Relaxed structures: P-3m1 ZrSe2(0001) on Fd-3m Si(100)

6 cells of ZrSe2(0001) on 5 of Si(100), with [11-20] along [011]; the film is strained by +1.2% and −2.6% in the plane and +1.7% along its normal. The learned potential PET-MAD placed the film on the substrate, for up to three pairs of terminations. DFT then relaxed up to 6 Å on each side of the interface, with the rest of the substrate held and the rest of the film rigid, and the same atoms of each slab alone.

The interface (10 H, 48 Se, 85 Si and 24 Zr atoms), relaxed in r2SCAN+rVV10:
167
Lattice="3.8403 0 0 0 19.2015 0 0 0 60.48" pbc="T T F"
H 1.923 1.659 6.795
H 1.923 5.5 6.795
H 1.923 9.34 6.795
H 1.923 13.18 6.795
H 1.923 17.021 6.795
H 1.915 3.691 7.944
H 1.915 7.531 7.944
H 1.915 11.371 7.944
H 1.915 15.211 7.944
H 1.915 19.052 7.944
Si 1.92 2.223 8.168
Si 1.92 6.063 8.168
Si 1.92 9.904 8.168
Si 1.92 13.744 8.168
Si 1.92 17.584 8.168
Si 3.839 1.895 9.459
Si 3.839 5.736 9.459
Si 3.839 9.576 9.459
Si 3.839 13.416 9.459
Si 3.839 17.257 9.459
Si 0 3.818 10.816
Si 0 7.658 10.816
Si 0 11.498 10.816
Si 0 15.339 10.816
Si 0 19.179 10.816
Si 1.92 0.002 12.172
Si 1.92 3.842 12.172
Si 1.92 7.683 12.172
Si 1.92 11.523 12.172
Si 1.92 15.363 12.172
Si 1.92 1.92 13.527
Si 1.92 5.76 13.527
Si 1.92 9.601 13.527
Si 1.92 13.441 13.527
Si 1.92 17.281 13.527
Si 0 1.92 14.884
Si 0 5.76 14.884
Si 0 9.601 14.884
Si 0 13.441 14.884
Si 0 17.281 14.884
Si 0 0 16.242
Si 0 3.84 16.242
Si 0 7.681 16.242
Si 0 11.521 16.242
Si 0 15.361 16.242
Si 1.92 0 17.6
Si 1.92 3.84 17.6
Si 1.92 7.681 17.6
Si 1.92 11.521 17.6
Si 1.92 15.361 17.6
Si 1.92 1.92 18.958
Si 1.92 5.76 18.958
Si 1.92 9.601 18.958
Si 1.92 13.441 18.958
Si 1.92 17.281 18.958
Si 0 1.92 20.315
Si 0 5.76 20.315
Si 0 9.601 20.315
Si 0 13.441 20.315
Si 0 17.281 20.315
Si 0 0 21.673
Si 0 3.84 21.673
Si 0 7.681 21.673
Si 0 11.521 21.673
Si 0 15.361 21.673
Si 1.92 0 23.031
Si 1.92 3.84 23.031
Si 1.92 7.681 23.031
Si 1.92 11.521 23.031
Si 1.92 15.361 23.031
Si 1.92 1.92 24.389
Si 1.92 5.76 24.389
Si 1.92 9.601 24.389
Si 1.92 13.441 24.389
Si 1.92 17.281 24.389
Si 0.003 1.921 25.74
Si 0.003 5.766 25.731
Si 0.002 9.601 25.732
Si 0.002 13.461 25.769
Si 3.836 17.267 25.778
Si 0.05 0.015 27.112
Si 0.023 3.851 27.079
Si 3.795 7.686 27.077
Si 0.102 11.51 27.085
Si 3.711 15.357 27.195
Si 1.95 3.891 28.44
Si 1.864 7.679 28.437
Si 2.047 11.508 28.448
Si 1.983 0.022 28.485
Si 1.751 15.357 28.617
Si 1.671 1.985 29.74
Si 2.407 5.801 29.712
Si 1.646 9.592 29.746
Si 2.308 13.383 29.815
Si 2.234 17.333 29.84
Se 1.175 5.692 31.849
Se 3.003 9.02 31.801
Se 3.02 2.384 31.872
Se 1.223 12.278 31.912
Se 1.197 18.316 32.044
Se 3.13 15.306 32.129
Zr 3.024 4.514 33.515
Zr 1.218 7.853 33.501
Zr 3.067 11.163 33.548
Zr 1.125 1.347 33.584
Zr 1.215 14.335 33.742
Zr 3.129 17.435 33.789
Se 3.094 6.798 34.994
Se 1.173 10.017 35.031
Se 1.148 3.616 35.081
Se 3.052 0.488 35.208
Se 3.12 13.176 35.242
Se 1.196 16.439 35.359
Se 3.101 2.615 38.2
Se 1.181 5.815 38.2
Se 3.101 9.016 38.2
Se 1.181 12.216 38.2
Se 3.101 15.416 38.2
Se 1.181 18.616 38.2
Zr 1.182 1.568 39.784
Zr 3.102 4.768 39.784
Zr 1.182 7.968 39.784
Zr 3.102 11.169 39.784
Zr 1.182 14.369 39.784
Zr 3.102 17.569 39.784
Se 3.1 0.515 41.366
Se 1.18 3.715 41.366
Se 3.1 6.915 41.366
Se 1.18 10.115 41.366
Se 3.1 13.316 41.366
Se 1.18 16.516 41.366
Se 3.101 2.615 44.494
Se 1.181 5.815 44.494
Se 3.101 9.016 44.494
Se 1.181 12.216 44.494
Se 3.101 15.416 44.494
Se 1.181 18.616 44.494
Zr 1.182 1.568 46.078
Zr 3.102 4.768 46.078
Zr 1.182 7.968 46.078
Zr 3.102 11.169 46.078
Zr 1.182 14.369 46.078
Zr 3.102 17.569 46.078
Se 3.1 0.515 47.661
Se 1.18 3.715 47.661
Se 3.1 6.915 47.661
Se 1.18 10.115 47.661
Se 3.1 13.316 47.661
Se 1.18 16.516 47.661
Se 3.098 2.686 50.677
Se 1.177 5.886 50.677
Se 3.098 9.086 50.677
Se 1.177 12.286 50.677
Se 3.098 15.487 50.677
Se 1.177 18.687 50.677
Zr 1.175 1.633 52.249
Zr 3.095 4.834 52.249
Zr 1.175 8.034 52.249
Zr 3.095 11.234 52.249
Zr 1.175 14.434 52.249
Zr 3.095 17.635 52.249
Se 3.096 0.592 53.826
Se 1.176 3.793 53.826
Se 3.096 6.993 53.826
Se 1.176 10.193 53.826
Se 3.096 13.393 53.826
Se 1.176 16.594 53.826

The strained slab of P-3m1 ZrSe2(0001) alone (48 Se and 24 Zr atoms), relaxed in r2SCAN+rVV10:
72
Lattice="3.8403 0 0 0 19.2015 0 0 0 35.84" pbc="T T F"
Se 3.137 2.552 7.028
Se 1.218 5.754 7.029
Se 3.136 8.953 7.029
Se 1.218 12.152 7.029
Se 3.137 15.354 7.026
Se 1.217 18.556 7.028
Zr 1.215 1.5 8.607
Zr 3.136 4.699 8.605
Zr 1.216 7.9 8.607
Zr 3.133 11.101 8.607
Zr 1.222 14.301 8.604
Zr 3.135 17.501 8.604
Se 3.136 0.463 10.176
Se 1.217 3.663 10.176
Se 3.136 6.864 10.177
Se 1.218 10.064 10.177
Se 3.137 13.265 10.175
Se 1.218 16.465 10.174
Se 3.142 2.623 13.187
Se 1.222 5.824 13.187
Se 3.142 9.024 13.187
Se 1.222 12.224 13.187
Se 3.142 15.424 13.187
Se 1.222 18.625 13.187
Zr 1.223 1.576 14.771
Zr 3.143 4.776 14.771
Zr 1.223 7.977 14.771
Zr 3.143 11.177 14.771
Zr 1.223 14.377 14.771
Zr 3.143 17.577 14.771
Se 3.141 0.523 16.354
Se 1.221 3.723 16.354
Se 3.141 6.923 16.354
Se 1.221 10.124 16.354
Se 3.141 13.324 16.354
Se 1.221 16.524 16.354
Se 3.142 2.623 19.481
Se 1.222 5.824 19.481
Se 3.142 9.024 19.481
Se 1.222 12.224 19.481
Se 3.142 15.424 19.481
Se 1.222 18.625 19.481
Zr 1.223 1.576 21.065
Zr 3.143 4.776 21.065
Zr 1.223 7.977 21.065
Zr 3.143 11.177 21.065
Zr 1.223 14.377 21.065
Zr 3.143 17.577 21.065
Se 3.141 0.523 22.648
Se 1.221 3.723 22.648
Se 3.141 6.923 22.648
Se 1.221 10.124 22.648
Se 3.141 13.324 22.648
Se 1.221 16.524 22.648
Se 3.139 2.694 25.664
Se 1.218 5.894 25.664
Se 3.139 9.094 25.664
Se 1.218 12.295 25.664
Se 3.139 15.495 25.664
Se 1.218 18.695 25.664
Zr 1.216 1.642 27.237
Zr 3.136 4.842 27.237
Zr 1.216 8.042 27.237
Zr 3.136 11.242 27.237
Zr 1.216 14.443 27.237
Zr 3.136 17.643 27.237
Se 3.137 0.601 28.814
Se 1.217 3.801 28.814
Se 3.137 7.001 28.814
Se 1.217 10.201 28.814
Se 3.137 13.402 28.814
Se 1.217 16.602 28.814
